Relaxed crystal structures

Ca(O2)2 (I4/mcm), relaxed in r2SCAN:
{"group": "I4/mcm", "cell": {"a": 5.762, "c": 7.775}, "sites": [["Ca", "4a", 0, 0, 0.25], ["O", "16l", 0.2085, 0.7085, 0.0846]]}

CaO6 (Fddd), relaxed in r2SCAN:
{"group": "Fddd", "origin": 1, "cell": {"a": 11.609, "b": 11.176, "c": 5.128}, "sites": [["Ca", "8a", 0, 0, 0], ["O", "16e", 0.6913, 0, 0], ["O", "32h", 0.1283, 0.0749, 0.3545]]}

KCaO3(O2)2 (C2), relaxed in r2SCAN:
{"group": "C2", "cell": {"a": 6.93, "b": 6.212, "c": 6.564, "beta": 104.93}, "sites": [["K", "2a", 0, 0, 0], ["Ca", "2b", 0, 0.5388, 0.5], ["O", "2a", 0, 0.4689, 0], ["O", "4c", 0.1044, 0.5879, 0.895], ["O", "4c", 0.2092, 0.2754, 0.3902], ["O", "4c", 0.2344, 0.7793, 0.3994]]}

Ca(O2)2 (P42/n), relaxed in r2SCAN:
{"group": "P4_2/n", "origin": 1, "cell": {"a": 5.793, "c": 4.044}, "sites": [["Ca", "2a", 0, 0, 0], ["O", "8g", 0.3279, 0.2323, 0.1307]]}

Mg(O2)2 (I41/a), relaxed in r2SCAN:
{"group": "I4_1/a", "origin": 1, "cell": {"a": 5.956, "c": 10.669}, "sites": [["Mg", "4a", 0, 0, 0], ["O", "16f", 0.1029, 0.2243, 0.148]]}

Ca(O2)2 (I41/amd), relaxed in r2SCAN:
{"group": "I4_1/amd", "origin": 1, "cell": {"a": 4.602, "c": 13.303}, "sites": [["Ca", "4a", 0, 0, 0], ["O", "8e", 0, 0, 0.1957], ["O", "8e", 0, 0, 0.296]]}

KO3 (I4/mcm), relaxed in PBEsol:
{"group": "I4/mcm", "cell": {"a": 8.641, "c": 7.068}, "sites": [["K", "4a", 0, 0, 0.25], ["K", "4b", 0, 0.5, 0.25], ["O", "8h", 0.2191, 0.7191, 0], ["O", "16k", 0.066, 0.7498, 0]]}
